Relaxed point defects in BP (F-43m)

Each is one defect in a periodic cell, named by the atoms that it adds and removes. Nearby atoms may have rearranged, and its site needn't be the most stable one. Unless it was free, the lattice is the bulk crystal's, which may come from another functional.

One B vacancy (B26P27, charge -3), loosely relaxed in r2SCAN:
53
Lattice="-6.8053 0 6.8053 0 6.8053 6.8053 -6.8053 6.8053 0" pbc="T T T"
P -3.406 3.401 3.385
P -5.68 5.675 3.373
P -7.937 7.932 3.373
B -4.547 4.541 4.531
B -6.808 6.804 4.535
B -9.07 9.067 4.531
B -4.535 9.078 4.544
P -5.67 3.387 5.662
P -7.943 5.668 5.666
P -3.395 5.664 5.661
P -10.221 7.944 5.662
P -5.673 7.94 5.666
P -7.948 10.22 5.662
B -6.803 4.529 6.807
B -9.081 6.808 6.807
B -4.536 6.799 6.807
B -11.338 9.079 6.834
B -6.813 9.079 6.807
B -9.084 11.334 6.834
P -7.935 3.38 7.928
P -10.23 5.676 7.929
P -5.672 5.667 7.94
P -12.497 7.916 7.886
P -7.945 7.942 7.939
P -3.388 7.931 7.929
P -10.211 10.206 7.932
P -5.681 10.229 7.927
P -7.925 12.497 7.887
B -9.071 4.539 9.059
B -11.349 6.838 9.071
B -6.809 6.804 9.084
B -13.577 9.065 9.067
B -9.078 9.074 9.091
B -4.546 9.068 9.058
B -11.344 11.338 9.09
B -6.845 11.348 9.067
B -9.073 13.575 9.071
P -7.945 5.666 10.214
P -10.205 7.924 10.217
P -5.671 7.941 10.214
P -12.495 10.213 10.216
P -7.927 10.201 10.216
P -10.217 12.489 10.217
B -9.082 11.335 11.349
B -9.064 6.829 11.361
B -6.835 9.057 11.361
B -13.588 11.355 11.362
B -11.357 13.585 11.361
P -7.868 7.859 12.532
P -10.211 10.206 12.493
P -12.554 12.554 12.53
B -9.053 9.047 13.576
B -11.369 11.366 13.574

One B vacancy (B26P27, charge -2, atomic moments summing to 0.6 μB), loosely relaxed in r2SCAN:
53
Lattice="-6.8053 0 6.8053 0 6.8053 6.8053 -6.8053 6.8053 0" pbc="T T T"
B -4.545 6.814 2.275
B -6.797 9.07 2.276
P -3.406 3.401 3.392
P -5.671 5.666 3.401
P -7.946 7.941 3.401
B -4.538 4.533 4.547
B -6.808 6.804 4.542
B -9.079 9.074 4.547
P -5.681 3.388 5.661
P -7.946 5.667 5.667
P -3.392 5.677 5.662
P -10.225 7.931 5.662
P -5.671 7.941 5.667
P -7.935 10.22 5.661
B -4.564 2.244 6.808
B -6.808 4.529 6.808
B -9.083 6.804 6.809
B -4.534 6.804 6.809
B -6.809 9.078 6.808
B -9.052 11.364 6.808
P -7.944 3.384 7.926
P -10.229 5.668 7.926
P -5.672 5.668 7.935
P -7.944 7.939 7.935
P -3.387 7.94 7.926
P -10.211 10.207 7.937
P -5.673 10.223 7.926
P -12.515 7.907 7.956
P -7.907 12.506 7.957
B -9.076 4.537 9.061
B -6.808 6.804 9.077
B -9.078 9.073 9.08
B -4.54 9.071 9.061
B -11.344 11.339 9.08
B -6.819 11.343 9.082
B -9.071 13.599 9.08
P -7.945 5.667 10.204
P -10.207 7.931 10.211
P -5.671 7.941 10.204
P -12.488 10.211 10.21
P -7.934 10.202 10.21
P -10.216 12.482 10.21
B -9.068 6.826 11.343
B -11.341 9.077 11.344
B -6.832 9.063 11.343
B -13.59 11.35 11.343
B -9.081 11.336 11.344
B -11.355 13.587 11.343
P -7.892 7.892 12.501
P -10.211 10.206 12.484
P -12.53 12.521 12.501
B -9.061 9.058 13.569
B -11.361 11.355 13.569

One interstitial P atom (B27P28, charge +1), loosely relaxed in r2SCAN:
55
Lattice="-6.8053 0 6.8053 0 6.8053 6.8053 -6.8053 6.8053 0" pbc="T T T"
P -6.378 7.246 1.465
B -0.082 2.339 2.329
B -2.269 4.536 2.274
B -4.46 6.73 2.328
P -3.407 3.398 3.391
P -5.678 5.64 3.409
P -7.976 7.933 3.414
B -4.546 0.007 4.538
B -6.797 2.26 4.538
B -2.267 2.263 4.53
B -4.541 4.543 4.529
B -6.805 6.806 4.538
B -4.539 9.071 4.538
P -5.68 3.427 5.636
P -3.412 5.681 5.647
P -10.184 7.931 5.635
P -7.931 10.198 5.648
P -7.94 5.67 5.655
P -5.672 7.939 5.659
B -4.388 2.413 6.637
B -0.147 6.662 6.638
B -2.267 4.538 6.747
B -6.801 4.541 6.798
B -9.068 6.809 6.797
B -4.54 6.807 6.794
B -6.804 9.07 6.794
B -2.276 9.068 6.797
B -4.543 11.336 6.798
P -7.951 3.41 7.906
P -10.199 5.661 7.905
P -5.671 5.68 7.922
P -7.93 7.939 7.922
P -3.413 7.938 7.923
P -5.673 10.198 7.923
P -10.124 10.29 7.9
P -8.021 12.396 7.901
P -11.764 8.639 8.272
B -4.529 4.561 9.06
B -6.805 6.805 9.069
B -2.295 6.796 9.062
B -9.048 9.082 9.062
B -4.538 9.072 9.07
B -6.814 11.317 9.061
P -7.937 5.674 10.196
P -10.175 7.944 10.217
P -5.672 7.938 10.195
P -12.471 10.237 10.213
P -7.934 10.203 10.202
P -10.215 12.481 10.202
B -9.078 6.81 11.334
B -13.608 11.334 11.333
B -9.075 11.341 11.334
P -7.966 7.947 12.44
P -12.469 12.45 12.441
P -10.21 10.207 12.46

One interstitial P atom (B27P28, charge -1), loosely relaxed in r2SCAN:
55
Lattice="-6.8053 0 6.8053 0 6.8053 6.8053 -6.8053 6.8053 0" pbc="T T T"
B -2.215 2.181 0.101
B -4.624 4.613 0.253
B -0.025 2.243 2.233
B -2.262 4.534 2.29
B -4.538 6.82 2.282
P -3.404 3.387 3.385
P -5.678 5.67 3.382
P -7.939 7.929 3.363
B -4.634 8.925 4.335
B -4.542 4.527 4.515
B -6.815 6.791 4.536
B -9.071 9.055 4.516
B -6.791 11.302 4.512
P -5.679 3.389 5.631
P -7.982 5.612 5.616
P -3.399 5.666 5.634
P -10.205 7.918 5.634
P -5.668 7.933 5.616
P -7.933 10.193 5.634
P -9.835 3.789 6.468
B -4.544 2.248 6.768
B -6.823 4.506 6.773
B -2.26 4.53 6.772
B -9.091 6.774 6.783
B -4.536 6.803 6.765
B -6.792 9.067 6.775
P -5.682 5.656 7.865
P -12.48 7.921 7.903
P -7.932 7.911 7.875
P -3.413 7.917 7.91
P -10.208 10.194 7.883
P -7.923 12.478 7.888
P -7.912 3.368 7.959
P -10.236 5.728 8.018
P -5.701 10.187 7.962
B -4.547 4.529 9
B -6.799 6.783 9.039
B -2.251 6.844 9.007
B -9.066 9.048 9.01
B -6.793 11.333 9.039
B -4.543 9.048 9.066
P -10.204 7.909 10.144
P -12.539 10.162 10.1
P -7.897 10.186 10.088
P -10.178 12.53 10.068
P -7.921 5.66 10.198
P -5.668 7.907 10.186
B -8.968 11.393 11.032
B -9.075 6.81 11.319
B -6.816 9.068 11.302
B -11.31 13.579 11.307
P -10.608 10.533 11.465
P -7.953 7.95 12.443
P -12.407 12.4 12.448
B -6.781 6.78 13.552

One interstitial P atom (B27P28, charge -3), loosely relaxed in r2SCAN:
55
Lattice="-6.8053 0 6.8053 0 6.8053 6.8053 -6.8053 6.8053 0" pbc="T T T"
B -2.199 2.197 0.103
B -4.524 4.525 0.083
B -2.183 0.095 2.213
B -0.105 2.175 2.204
B -4.527 2.27 2.283
B -6.807 4.536 2.288
B -2.271 4.528 2.283
B -4.536 6.802 2.291
P -3.408 3.405 3.411
P -5.676 5.675 3.416
P -7.943 7.943 3.397
B -4.512 0.054 4.529
B -6.813 2.276 4.548
B -2.274 2.273 4.54
B -0.072 4.519 4.533
B -6.807 6.825 4.54
B -4.545 4.54 4.556
B -2.277 6.809 4.55
P -5.68 3.404 5.679
P -7.935 5.67 5.663
P -3.406 5.682 5.684
P -10.213 7.952 5.67
P -5.669 7.955 5.658
P -7.959 10.215 5.672
B -6.815 4.522 6.843
B -9.079 6.801 6.808
B -4.531 6.819 6.843
B -11.342 9.077 6.817
B -6.801 9.087 6.809
B -9.08 11.341 6.821
P -7.947 3.377 7.94
P -12.49 7.909 7.912
P -7.937 7.937 7.933
P -3.375 7.938 7.944
P -10.204 10.204 7.932
P -7.909 12.491 7.911
P -10.211 5.671 7.955
P -5.663 5.654 7.968
P -5.669 10.212 7.955
B -6.799 6.798 9.095
B -9.068 9.068 9.067
B -11.318 11.326 9.066
P -12.821 10.136 10.079
P -10.118 12.769 10.095
P -7.951 5.678 10.212
P -10.213 7.926 10.197
P -5.674 7.946 10.211
P -7.939 10.217 10.196
P -10.855 10.796 10.793
B -11.306 9.062 11.307
B -9.096 11.32 11.3
P -12.391 12.383 12.393
P -7.922 7.914 12.498
P -10.089 10.167 12.81
B -13.545 13.546 13.562

One interstitial P atom (B27P28, charge +2, atomic moments summing to 0.5 μB), loosely relaxed in r2SCAN:
55
Lattice="-6.8053 0 6.8053 0 6.8053 6.8053 -6.8053 6.8053 0" pbc="T T T"
B -2.226 2.225 0.038
B -4.558 4.555 0.047
B -2.215 0.036 2.239
B -0.041 2.216 2.239
B -4.53 2.268 2.271
B -6.773 4.543 2.26
B -2.269 4.527 2.27
B -4.546 6.775 2.262
P -3.401 3.399 3.401
P -5.66 5.659 3.398
P -7.94 7.939 3.397
B -6.785 2.253 4.549
B -4.532 4.53 4.541
B -8.943 4.559 4.522
B -6.8 6.798 4.526
B -2.256 6.784 4.548
B -4.563 8.954 4.528
B -9.072 9.071 4.536
B -4.546 0.026 4.557
B -0.027 4.541 4.555
P -5.662 3.394 5.661
P -7.902 5.705 5.693
P -3.395 5.66 5.661
P -10.203 7.945 5.667
P -5.708 7.901 5.692
P -7.946 10.201 5.666
B -4.544 2.254 6.794
B -6.799 4.517 6.802
B -2.256 4.539 6.794
B -9.08 6.805 6.805
B -4.52 6.794 6.802
B -6.806 9.078 6.805
P -7.937 3.402 7.938
P -10.198 5.669 7.942
P -5.692 5.687 7.908
P -12.469 7.921 7.926
P -7.932 7.932 7.917
P -3.406 7.934 7.938
P -10.185 10.182 7.863
P -5.671 10.198 7.942
P -7.921 12.465 7.924
B -4.547 4.54 8.991
B -6.806 6.803 9.078
B -9.059 9.059 9.062
P -7.944 5.666 10.192
P -10.191 7.85 10.175
P -5.669 7.942 10.192
P -12.646 10.181 10.187
P -7.845 10.188 10.17
P -10.188 12.653 10.185
P -10.479 10.493 10.557
P -7.927 7.924 12.463
P -12.463 12.459 12.46
P -10.208 10.193 12.674
B -13.597 13.595 13.603

P in place of one B atom (B26P28, charge +2), loosely relaxed in r2SCAN:
54
Lattice="-6.8053 0 6.8053 0 6.8053 6.8053 -6.8053 6.8053 0" pbc="T T T"
B -2.289 2.293 0.031
B -4.515 4.514 0.029
B -2.282 0.024 2.289
B -4.534 2.27 2.283
B -0.026 2.285 2.29
B -6.781 4.522 2.291
B -2.27 4.538 2.284
B -4.522 6.783 2.29
P -3.403 3.404 3.405
P -5.669 5.67 3.416
P -7.941 7.941 3.417
B -4.516 0.015 4.521
B -6.789 2.291 4.522
B -2.273 2.274 4.546
B -9.068 4.544 4.539
B -4.53 4.536 4.547
B -0.014 4.514 4.52
B -6.805 6.806 4.545
B -2.29 6.793 4.519
B -4.542 9.07 4.541
P -5.674 3.415 5.672
P -7.939 5.674 5.669
P -3.408 5.677 5.674
P -10.199 7.936 5.673
P -5.673 7.938 5.669
P -7.936 10.199 5.674
B -4.522 2.285 6.795
B -6.807 4.543 6.81
B -2.284 4.52 6.799
B -9.07 6.805 6.811
B -4.54 6.808 6.811
B -6.802 9.07 6.811
P -7.94 3.421 7.939
P -10.195 5.671 7.938
P -5.672 5.674 7.933
P -7.937 7.939 7.932
P -3.414 7.941 7.937
P -10.209 10.207 7.935
P -5.669 10.195 7.939
P -12.387 8.033 8.036
P -8.026 12.387 8.033
B -4.537 4.541 9.07
B -6.805 6.807 9.072
B -9.071 9.072 9.07
P -7.933 5.677 10.198
P -10.212 7.947 10.197
P -5.675 7.936 10.197
P -12.469 10.205 10.196
P -7.945 10.212 10.199
P -10.204 12.474 10.198
P -8.05 8.053 12.371
P -12.366 12.364 12.371
P -10.206 10.209 12.459
P -6.804 6.808 13.588

P in place of one B atom (B26P28, charge +1, atomic moments summing to 0.3 μB), loosely relaxed in r2SCAN:
54
Lattice="-6.8053 0 6.8053 0 6.8053 6.8053 -6.8053 6.8053 0" pbc="T T T"
B -2.285 2.287 0.031
B -4.519 4.521 0.031
P -6.805 6.806 0.056
B -2.287 0.006 2.284
B -4.537 2.268 2.278
B -0.006 2.288 2.283
B -6.798 4.52 2.283
B -2.267 4.539 2.278
B -4.517 6.801 2.284
P -3.402 3.403 3.401
P -5.676 5.679 3.387
P -7.934 7.934 3.387
B -4.522 0.012 4.533
B -6.792 2.285 4.533
B -9.07 4.542 4.54
B -4.54 4.542 4.531
B -0.012 4.522 4.533
B -6.805 6.807 4.534
B -2.282 6.796 4.533
B -9.069 9.071 4.532
B -4.539 9.071 4.54
P -5.664 3.415 5.667
P -7.938 5.674 5.664
P -3.41 5.666 5.666
P -10.199 7.947 5.666
P -5.671 7.939 5.664
P -7.945 10.199 5.667
B -4.504 2.304 6.797
B -6.801 4.543 6.805
B -2.3 4.504 6.797
B -9.069 6.81 6.805
B -4.54 6.803 6.805
B -6.808 9.069 6.805
P -7.934 3.415 7.936
P -10.197 5.678 7.937
P -5.669 5.672 7.934
P -7.94 7.941 7.934
P -3.412 7.935 7.937
P -10.208 10.209 7.933
P -5.675 10.198 7.936
P -12.327 8.089 8.023
P -8.088 12.329 8.023
B -4.537 4.538 9.075
B -6.805 6.806 9.074
B -9.073 9.075 9.075
P -7.936 5.676 10.203
P -10.206 7.943 10.203
P -5.674 7.937 10.203
P -12.473 10.21 10.203
P -7.942 10.208 10.203
P -10.209 12.475 10.203
P -8.03 8.032 12.395
P -12.385 12.386 12.395
P -10.208 10.209 12.465

B in place of one P atom (B65P63, charge -2), relaxed in r2SCAN:
128
Lattice="-9.0738 0 9.0738 0 9.0738 9.0738 -9.0738 9.0738 0" pbc="T T T"
B -9.077 6.814 2.271
B -11.33 9.07 2.273
P -3.399 3.404 3.403
P -5.675 5.68 3.401
P -7.928 7.974 3.37
P -10.179 10.224 3.374
B -9.074 4.536 4.54
B -4.54 4.536 4.535
B -6.817 6.816 4.525
B -13.608 9.07 4.539
B -9.078 9.069 4.524
B -11.333 11.333 4.528
P -5.673 3.404 5.676
P -7.933 5.672 5.672
P -3.403 5.675 5.671
P -10.205 7.943 5.669
P -5.674 7.945 5.666
P -12.478 10.216 5.673
P -7.941 10.209 5.658
P -10.207 12.478 5.668
B -9.074 2.268 6.82
B -11.34 4.532 6.807
B -6.813 4.525 6.816
B -9.075 6.8 6.803
B -4.538 6.808 6.806
B -15.874 9.069 6.816
B -11.344 9.07 6.802
B -6.809 9.076 6.801
B -13.621 11.334 6.817
B -9.071 11.337 6.801
B -11.341 13.611 6.807
P -10.203 5.667 7.945
P -5.673 5.671 7.942
P -12.479 7.943 7.943
P -7.939 7.939 7.939
P -3.398 7.945 7.943
P -10.21 10.21 7.938
P -5.671 10.208 7.939
P -12.48 12.478 7.942
P -7.942 12.479 7.939
P -10.206 14.753 7.944
P -7.924 3.372 7.973
P -14.775 10.222 7.97
B -11.327 2.268 9.074
B -13.607 4.536 9.073
B -9.075 4.519 9.073
B -15.875 6.814 9.07
B -11.344 6.799 9.072
B -6.809 6.8 9.077
B -13.622 9.069 9.07
B -9.075 9.071 9.072
B -4.533 9.076 9.078
B -11.346 11.337 9.076
B -6.804 11.341 9.073
B -13.62 13.6 9.082
B -9.07 13.613 9.077
B -11.33 15.89 9.084
B -18.054 9.16 9.166
B -15.964 11.251 9.159
P -10.177 3.373 10.226
P -12.478 5.673 10.217
P -7.94 5.659 10.209
P -10.21 7.939 10.209
P -5.671 7.94 10.208
P -14.778 7.974 10.22
B -17.015 10.221 10.206
P -12.49 10.209 10.208
P -7.94 10.209 10.208
P -3.389 10.21 10.21
P -14.777 12.446 10.193
P -10.209 12.478 10.207
P -5.67 12.479 10.21
P -12.476 14.747 10.205
P -7.939 14.76 10.209
P -10.176 17.048 10.198
B -11.333 4.526 11.334
B -13.623 6.817 11.332
B -9.071 6.8 11.339
B -11.346 9.075 11.338
B -6.805 9.071 11.343
B -15.969 9.158 11.251
B -18.066 11.256 11.261
B -13.624 11.342 11.342
B -9.073 11.34 11.342
B -4.533 11.338 11.34
B -15.879 13.594 11.344
B -11.344 13.609 11.343
B -6.808 13.613 11.339
B -13.609 15.874 11.344
P -14.78 10.195 12.442
P -17.031 12.447 12.446
P -10.207 5.669 12.477
P -12.483 7.945 12.475
P -7.941 7.939 12.479
P -10.209 10.208 12.478
P -5.67 10.211 12.479
P -12.481 12.473 12.473
P -7.938 12.479 12.478
P -14.75 14.74 12.473
P -10.205 14.748 12.475
P -12.474 17.016 12.475
B -11.341 6.809 13.609
B -13.623 9.085 13.599
B -9.069 9.076 13.614
B -15.879 11.342 13.595
B -11.344 11.34 13.613
B -6.807 11.338 13.614
B -18.139 13.6 13.602
B -13.612 13.606 13.61
B -15.878 15.873 13.612
B -11.342 15.876 13.611
P -12.476 10.203 14.746
P -14.75 12.472 14.741
P -17.02 14.748 14.748
P -12.476 14.744 14.746
P -14.747 17.016 14.748
P -10.206 7.945 14.751
P -7.938 10.21 14.76
P -10.204 12.472 14.75
B -11.33 9.083 15.892
B -13.608 11.341 15.877
B -15.878 13.609 15.876
B -18.138 15.891 15.892
B -13.611 15.876 15.879
P -10.173 10.195 17.05
P -12.472 12.472 17.019
P -14.748 14.747 17.017
P -17.024 17.048 17.047
